Relaxed surfaces of CaHfO3 (R3c)

Miller indices refer to the conventional cell with roughly a = 5.6 Å, c = 14.3 Å. A slab's termination, or an adsorbate's site, needn't be the most stable one. Unless it was free, the lattice is the bulk crystal's, which may come from another functional.

A (01-12) slab (6 Ca, 6 Hf and 18 O atoms), relaxed in r2SCAN with the first 10 atoms held:
30
Lattice="5.6289 0 0 0 5.7475 0 0 0 25.3735" pbc="T T F"
O 0.534 2.55 11.531
O 2.28 5.424 11.531
Ca 0 0.128 11.762
Ca 2.814 3.002 11.762
O 4.01 1.488 13.079
O 4.433 4.362 13.079
Hf 0 2.787 13.585
Hf 2.814 5.661 13.585
O 1.084 0.965 13.843
O 1.73 3.839 13.843
O 5.052 2.349 7.584
O 3.392 5.222 7.584
Ca 5.519 0.12 7.784
Ca 2.925 2.994 7.784
O 1.668 1.449 9.052
O 1.146 4.323 9.052
Hf 5.617 2.706 9.467
Hf 2.827 5.58 9.467
O 4.575 0.826 9.889
O 3.869 3.7 9.889
O 5.068 2.682 15.616
O 3.375 5.556 15.616
Ca 0.08 0.125 15.778
Ca 2.734 2.998 15.778
O 1.553 1.491 17.181
O 1.262 4.365 17.181
Hf 5.531 2.822 17.503
Hf 2.912 5.696 17.503
O 4.47 1.127 17.9
O 3.974 4.001 17.9

A (11-20) slab (8 Ca, 8 Hf and 24 O atoms), relaxed in r2SCAN:
40
Lattice="5.7475 0 0 0.2348 8.0413 0 0 0 25.8552" pbc="T T F"
O 1.624 1.951 7.8
O 3.688 6.106 7.923
O 5.198 3.821 8.368
Ca 2.829 3.815 8.466
Ca 2.717 8.014 8.631
Hf 5.722 1.913 8.827
Hf 5.387 5.826 8.811
O 0.238 7.828 8.873
O 3.733 1.834 9.725
O 1.538 5.237 9.847
O 0.809 2.089 10.576
O 4.609 5.734 10.593
O 2.556 7.778 10.964
Hf 2.731 1.736 11.514
Hf 2.728 5.819 11.469
Ca 5.945 7.91 11.466
Ca 0.133 4.042 11.594
O 2.711 3.742 11.972
O 0.993 6.038 12.611
O 4.302 1.246 12.688
O 1.428 1.246 13.167
O 3.866 6.038 13.244
O 5.585 3.742 13.883
Hf 5.605 1.736 14.342
Ca 3.006 4.042 14.261
Hf 5.601 5.819 14.386
Ca 3.071 7.91 14.389
O 5.429 7.778 14.891
O 3.682 2.089 15.279
O 1.735 5.734 15.262
O 4.412 5.237 16.009
O 0.859 1.834 16.13
Hf 2.848 1.913 17.029
Hf 2.513 5.826 17.045
O 3.112 7.828 16.982
Ca 5.591 8.014 17.224
Ca 5.703 3.815 17.389
O 2.325 3.821 17.488
O 0.815 6.106 17.932
O 4.498 1.951 18.055

A (02-21) slab (10 Ca, 10 Hf and 30 O atoms), relaxed in r2SCAN with the first 20 atoms held:
50
Lattice="5.6289 0 0 -2.8144 9.6193 0 0 0 26.48" pbc="T T F"
O 0.534 3.904 11.114
Ca 2.814 4.41 11.135
O 1.084 8.651 11.474
Hf 2.814 7.588 11.679
O -1.196 6.197 11.763
O 2.28 1.293 12.315
Ca 0 1.8 12.336
O 1.73 6.041 12.675
Hf 0 4.977 12.881
O 4.01 3.586 12.964
O -2.28 8.301 13.516
Ca 0 8.808 13.537
O 1.084 3.43 13.877
Hf 2.814 2.367 14.082
O 4.433 0.976 14.165
O -0.534 5.691 14.717
Ca 2.814 6.198 14.738
O 1.73 0.819 15.078
Hf 2.814 9.375 15.283
O 1.196 7.984 15.366
O 3.101 7.462 7.416
O -0.573 2.16 7.581
Ca 2.912 2.014 7.765
O 1.782 4.079 8.132
Hf 2.899 5.777 8.249
Ca 2.783 9.477 8.413
O 0.549 9.384 8.718
O -1.01 5.094 8.898
Hf 0.07 3.241 9.114
O 1.335 1.641 9.463
Ca -0.039 7.121 9.85
O 2.189 6.406 9.97
O 4.076 2.211 10.182
Hf 2.782 0.607 10.446
O -1.648 8.741 10.517
Ca 0.063 3.613 15.821
O 3.42 3.28 15.872
O -1.654 8.034 16.409
Hf 0.032 6.752 16.624
O 1.527 5.328 16.724
O 4.878 0.743 16.947
Ca 2.618 0.237 17.346
Hf 2.902 4.001 17.585
O -1.421 5.53 17.649
O 1.182 2.785 17.736
O 0.677 7.858 18.116
Ca 2.9 7.685 18.379
Hf -0.131 1.623 18.554
O 3.798 2.649 18.833
O 0.831 0.054 19.14

A (01-15) slab (20 Ca, 20 Hf and 60 O atoms), relaxed in r2SCAN with the first 36 atoms held:
100
Lattice="9.8185 0 0 -3.227 10.7853 0 0 0 27.3035" pbc="T T F"
Ca 3.439 1.029 11.597
Ca 1.826 6.422 11.597
Hf 0.018 0.005 11.925
Hf -1.596 5.398 11.925
O 1.246 1.621 12.141
O -0.367 7.014 12.141
O 5.785 1.173 12.423
O 4.172 6.566 12.423
O -0.294 3.981 12.608
O -1.908 9.374 12.608
Ca 5.122 4.47 12.825
Ca 3.508 9.863 12.825
Hf 1.7 3.446 13.153
Hf 0.087 8.839 13.153
O 3.614 2.771 13.37
O 2.001 8.163 13.37
O 8.774 0.246 13.652
O 7.161 5.638 13.652
O 2.009 5.345 13.836
O 0.396 10.738 13.836
Ca 8.417 2.518 14.054
Ca 6.804 7.911 14.054
Hf 4.996 1.495 14.382
Hf 3.382 6.887 14.382
O 6.224 3.111 14.598
O 4.611 8.503 14.598
O 0.945 2.662 14.88
O -0.669 8.055 14.88
O 6.297 0.078 15.065
O 4.684 5.471 15.065
Ca 1.895 0.567 15.282
Ca 0.281 5.96 15.282
Hf 6.678 4.936 15.61
Hf 5.065 10.328 15.61
O -1.226 4.26 15.826
O -2.84 9.653 15.826
O 0.175 0.107 7.417
O -1.501 5.625 7.469
O 4.446 3.906 7.728
Ca 3.988 6.209 7.696
Ca 5.186 1.759 7.923
O 0.445 10.66 8.221
O 1.978 5.294 8.291
Hf 1.728 0.487 8.391
Hf 0.077 5.966 8.429
O 5.096 7.94 8.668
O 7.043 2.617 8.805
O 1.808 2.375 8.935
Ca 6.778 4.804 8.925
Ca 5.242 10.217 8.944
O 0.2 7.872 8.957
Hf 3.244 3.857 9.369
O 6.175 0.056 9.502
Hf 1.551 9.364 9.539
O 4.422 5.488 9.832
O -2.213 10.456 10.037
O 4.516 2.391 10.124
O -0.605 5.115 10.063
O 2.818 8.007 10.288
Ca 0.148 2.971 10.416
Ca -1.534 8.322 10.443
Hf 6.608 1.944 10.602
Hf 4.882 7.35 10.583
O 8.513 1.234 10.895
O 6.855 6.637 10.868
O 2.181 4.128 11.207
O 0.561 9.619 11.208
O 6.923 3.807 11.411
O 5.323 9.238 11.358
Ca 1.599 9.259 16.032
O 3.86 1.827 16.131
Ca 3.256 4.108 16.068
O 2.305 7.138 16.095
O 6.961 6.787 16.405
O 8.672 1.321 16.539
Hf 0.098 3.071 16.978
O 1.304 4.659 17.01
Hf -1.537 8.351 16.959
O -0.353 10.073 17.061
O 5.933 3.922 17.28
O 4.572 9.441 17.409
O -0.086 7.086 17.57
O 1.524 1.628 17.749
Hf 3.493 1.086 17.896
O 2.039 10.762 17.955
Ca 7.042 1.991 18.076
O 3.676 5.378 18.081
Ca 5.381 7.292 18.117
Hf 1.774 6.348 18.27
O 8.757 3.323 18.518
Ca 6.517 10.779 18.494
O 7.182 8.652 18.553
Hf 4.988 4.294 18.942
Hf 3.371 9.747 18.917
O 2.992 7.835 19.121
O 4.449 2.349 19.153
Ca -1.231 5.489 19.201
O 7.8 0.304 19.604
O 6.262 5.572 19.594
O 0.868 5.683 19.761
